Relaxed structures from a DFT study of atomic C adsorbed on Si-terminated CoSi2(111)

They can include metastable forms and reference structures, such as a clean host or a free molecule. Learned potentials proposed many of the starting structures, and made any amorphous part.

A slab (CCo36Si72), relaxed in rev-vdW-DF2 with the first 54 atoms held:
109
Lattice="11.3475 0 0 -5.6737 9.8272 0 0 0 25" pbc="T T F"
Si 0 2.184 6
Si 3.783 2.184 6
Si 7.565 2.184 6
Si -1.891 5.46 6
Si 1.891 5.46 6
Si 5.674 5.46 6
Si -3.782 8.735 6
Si 0 8.735 6
Si 3.783 8.735 6
Co 1.891 1.092 6.772
Co 5.674 1.092 6.772
Co 9.456 1.092 6.772
Co 0 4.368 6.772
Co 3.783 4.368 6.772
Co 7.565 4.368 6.772
Co -1.891 7.643 6.772
Co 1.891 7.643 6.772
Co 5.674 7.643 6.772
Si 0 0 7.544
Si 3.783 0 7.544
Si 7.565 0 7.544
Si -1.891 3.276 7.544
Si 1.891 3.276 7.544
Si 5.674 3.276 7.544
Si -3.783 6.552 7.544
Si 0 6.552 7.544
Si 3.783 6.552 7.544
Si 1.891 1.092 9.088
Si 5.674 1.092 9.088
Si 9.456 1.092 9.088
Si 0 4.368 9.088
Si 3.783 4.368 9.088
Si 7.565 4.368 9.088
Si -1.891 7.643 9.088
Si 1.891 7.643 9.088
Si 5.674 7.643 9.088
Co 0 0 9.861
Co 3.783 0 9.861
Co 7.565 0 9.861
Co -1.891 3.276 9.861
Co 1.891 3.276 9.861
Co 5.674 3.276 9.861
Co -3.783 6.552 9.861
Co 0 6.552 9.861
Co 3.783 6.552 9.861
Si 0 2.184 10.633
Si 3.783 2.184 10.633
Si 7.565 2.184 10.633
Si -1.891 5.46 10.633
Si 1.891 5.46 10.633
Si 5.674 5.46 10.633
Si -3.782 8.735 10.633
Si 0 8.735 10.633
Si 3.783 8.735 10.633
Si -1.85 3.262 12.198
Si 1.921 3.265 12.188
Si 5.693 3.251 12.188
Si -3.758 6.538 12.184
Si 3.798 6.54 12.178
Si 0.019 6.559 12.194
Si -5.652 9.804 12.187
Si -1.884 9.815 12.173
Si 1.899 9.821 12.192
Co 7.595 2.175 12.939
Co 5.692 5.44 12.924
Co -1.863 5.455 12.944
Co 1.905 5.459 12.928
Co 3.782 8.723 12.935
Co 0.044 2.157 12.954
Co 3.798 2.161 12.952
Co -3.767 8.709 12.964
Co -0.002 8.748 12.957
Si 1.92 1.068 13.739
Si 5.695 1.098 13.743
Si 9.484 1.077 13.712
Si 0.028 4.35 13.709
Si 3.789 4.368 13.695
Si 7.584 4.365 13.706
Si -1.873 7.632 13.726
Si 1.882 7.644 13.722
Si 5.645 7.613 13.682
Si 3.848 2.227 15.231
Si 7.645 2.212 15.243
Si 1.901 5.473 15.235
Si 5.686 5.463 15.224
Si -3.88 8.677 15.213
Si 3.773 8.72 15.245
Si 0.1 2.13 15.278
Si -1.856 5.461 15.251
Si -0.002 8.804 15.271
Co 9.514 1.099 16.017
Co 0.036 4.327 16.005
Co 3.79 4.391 16.001
Co 7.61 4.382 16.013
Co 5.65 7.62 16.006
Co 1.847 7.665 16.034
Co 2.024 1 16.114
Co 5.79 1.188 16.06
Co -1.9 7.652 16.071
C -2.563 9.285 16.456
Si 7.637 0.021 16.678
Si -1.855 3.284 16.703
Si 1.933 3.266 16.677
Si 5.704 3.384 16.681
Si -0.008 6.5 16.661
Si 7.515 6.511 16.717
Si 3.753 6.564 16.7
Si 5.655 9.792 16.703
Si 4.007 0.757 17.362

A slab (CCo36Si72), relaxed in rev-vdW-DF2 with the first 54 atoms held:
109
Lattice="11.3475 0 0 -5.6737 9.8272 0 0 0 25" pbc="T T F"
Si 0 2.184 6
Si 3.783 2.184 6
Si 7.565 2.184 6
Si -1.891 5.46 6
Si 1.891 5.46 6
Si 5.674 5.46 6
Si -3.782 8.735 6
Si 0 8.735 6
Si 3.783 8.735 6
Co 1.891 1.092 6.772
Co 5.674 1.092 6.772
Co 9.456 1.092 6.772
Co 0 4.368 6.772
Co 3.783 4.368 6.772
Co 7.565 4.368 6.772
Co -1.891 7.643 6.772
Co 1.891 7.643 6.772
Co 5.674 7.643 6.772
Si 0 0 7.544
Si 3.783 0 7.544
Si 7.565 0 7.544
Si -1.891 3.276 7.544
Si 1.891 3.276 7.544
Si 5.674 3.276 7.544
Si -3.783 6.552 7.544
Si 0 6.552 7.544
Si 3.783 6.552 7.544
Si 1.891 1.092 9.088
Si 5.674 1.092 9.088
Si 9.456 1.092 9.088
Si 0 4.368 9.088
Si 3.783 4.368 9.088
Si 7.565 4.368 9.088
Si -1.891 7.643 9.088
Si 1.891 7.643 9.088
Si 5.674 7.643 9.088
Co 0 0 9.861
Co 3.783 0 9.861
Co 7.565 0 9.861
Co -1.891 3.276 9.861
Co 1.891 3.276 9.861
Co 5.674 3.276 9.861
Co -3.783 6.552 9.861
Co 0 6.552 9.861
Co 3.783 6.552 9.861
Si 0 2.184 10.633
Si 3.783 2.184 10.633
Si 7.565 2.184 10.633
Si -1.891 5.46 10.633
Si 1.891 5.46 10.633
Si 5.674 5.46 10.633
Si -3.782 8.735 10.633
Si 0 8.735 10.633
Si 3.783 8.735 10.633
Si 7.588 0.007 12.195
Si -1.863 3.264 12.177
Si 1.915 3.256 12.193
Si 5.689 3.261 12.177
Si -3.761 6.53 12.188
Si 0.046 6.53 12.194
Si 3.78 6.531 12.194
Si -5.654 9.813 12.188
Si -1.864 9.808 12.186
Co 0.018 2.172 12.939
Co 3.805 2.168 12.94
Co -1.844 5.449 12.928
Co 5.663 5.447 12.929
Co -3.764 8.718 12.936
Co 0.028 8.72 12.932
Co 3.796 8.723 12.932
Co 7.584 2.194 12.973
Co 1.91 5.418 12.979
Si 1.905 1.083 13.708
Si 5.687 1.079 13.705
Si 9.474 1.079 13.701
Si 7.579 4.381 13.655
Si -1.867 7.636 13.71
Si 1.908 7.62 13.717
Si 5.677 7.634 13.709
Si 0.007 4.339 13.76
Si 3.803 4.337 13.759
Si 0.029 2.143 15.24
Si 3.782 2.142 15.239
Si -1.844 5.482 15.229
Si 5.654 5.482 15.229
Si 0.036 8.719 15.247
Si 3.78 8.719 15.245
Si -3.766 8.752 15.239
Si 7.577 2.154 15.281
Si 1.906 5.371 15.306
Co 7.578 4.577 15.94
Co 1.905 1.084 16.024
Co 5.685 1.078 16.002
Co 9.469 1.079 15.998
Co -1.849 7.648 16.025
Co 1.907 7.572 16.018
Co 5.657 7.646 16.022
Co -0.072 4.3 16.106
Co 3.881 4.299 16.105
Si 1.898 3.261 16.74
Si 0.007 6.531 16.708
Si 3.794 6.53 16.713
Si -3.771 6.697 16.663
Si -1.878 9.818 16.695
Si 1.901 9.76 16.671
Si 5.677 9.819 16.697
Si 5.75 3.167 16.957
Si 9.402 3.169 16.955
C 7.576 3.437 17.318

A slab (CCo36Si72), relaxed in rev-vdW-DF2 with the first 54 atoms held:
109
Lattice="11.3475 0 0 -5.6737 9.8272 0 0 0 25" pbc="T T F"
Si 0 2.184 6
Si 3.783 2.184 6
Si 7.565 2.184 6
Si -1.891 5.46 6
Si 1.891 5.46 6
Si 5.674 5.46 6
Si -3.782 8.735 6
Si 0 8.735 6
Si 3.783 8.735 6
Co 1.891 1.092 6.772
Co 5.674 1.092 6.772
Co 9.456 1.092 6.772
Co 0 4.368 6.772
Co 3.783 4.368 6.772
Co 7.565 4.368 6.772
Co -1.891 7.643 6.772
Co 1.891 7.643 6.772
Co 5.674 7.643 6.772
Si 0 0 7.544
Si 3.783 0 7.544
Si 7.565 0 7.544
Si -1.891 3.276 7.544
Si 1.891 3.276 7.544
Si 5.674 3.276 7.544
Si -3.783 6.552 7.544
Si 0 6.552 7.544
Si 3.783 6.552 7.544
Si 1.891 1.092 9.088
Si 5.674 1.092 9.088
Si 9.456 1.092 9.088
Si 0 4.368 9.088
Si 3.783 4.368 9.088
Si 7.565 4.368 9.088
Si -1.891 7.643 9.088
Si 1.891 7.643 9.088
Si 5.674 7.643 9.088
Co 0 0 9.861
Co 3.783 0 9.861
Co 7.565 0 9.861
Co -1.891 3.276 9.861
Co 1.891 3.276 9.861
Co 5.674 3.276 9.861
Co -3.783 6.552 9.861
Co 0 6.552 9.861
Co 3.783 6.552 9.861
Si 0 2.184 10.633
Si 3.783 2.184 10.633
Si 7.565 2.184 10.633
Si -1.891 5.46 10.633
Si 1.891 5.46 10.633
Si 5.674 5.46 10.633
Si -3.782 8.735 10.633
Si 0 8.735 10.633
Si 3.783 8.735 10.633
Si 11.342 0.004 12.169
Si -1.874 3.295 12.193
Si 1.921 3.28 12.177
Si 5.747 3.251 12.193
Si 0.009 6.54 12.188
Si 3.815 6.532 12.191
Si -3.766 6.552 12.174
Si -1.891 9.814 12.182
Si 1.882 9.792 12.197
Co 0.007 2.199 12.927
Co 3.835 2.186 12.916
Co 5.716 5.434 12.945
Co 1.91 5.456 12.935
Co -3.801 8.741 12.944
Co 3.783 8.72 12.935
Co 7.636 2.141 12.97
Co -1.893 5.482 12.974
Co -0.036 8.71 12.975
Si 1.913 1.155 13.647
Si 5.707 1.079 13.716
Si 7.595 4.335 13.742
Si 0 4.38 13.713
Si 3.801 4.37 13.709
Si 1.882 7.641 13.713
Si 5.672 7.623 13.692
Si 9.527 1.051 13.767
Si -1.931 7.646 13.78
Si -3.738 8.924 15.147
Si 0.043 2.241 15.229
Si 3.868 2.2 15.212
Si 1.883 5.448 15.24
Si 5.711 5.383 15.237
Si 3.785 8.65 15.242
Si 7.714 2.086 15.286
Si -1.922 5.499 15.29
Si -0.092 8.703 15.299
Co 1.948 1.226 15.946
Co 5.777 1.075 16.016
Co -0.032 4.42 16.025
Co 3.81 4.357 16.029
Co 5.631 7.534 15.991
Co 1.826 7.639 16.014
Co 9.675 0.934 16.117
Co 7.603 4.244 16.067
Co -2.108 7.722 16.191
Si 3.698 6.518 16.644
Si 3.835 0.146 16.708
Si -1.825 3.178 16.719
Si 5.667 3.226 16.692
Si 1.883 3.355 16.705
Si -0.089 6.6 16.723
Si 1.965 9.806 16.714
Si 7.571 6.236 16.938
C -4.101 8.056 16.869
Si -5.247 9.724 16.987
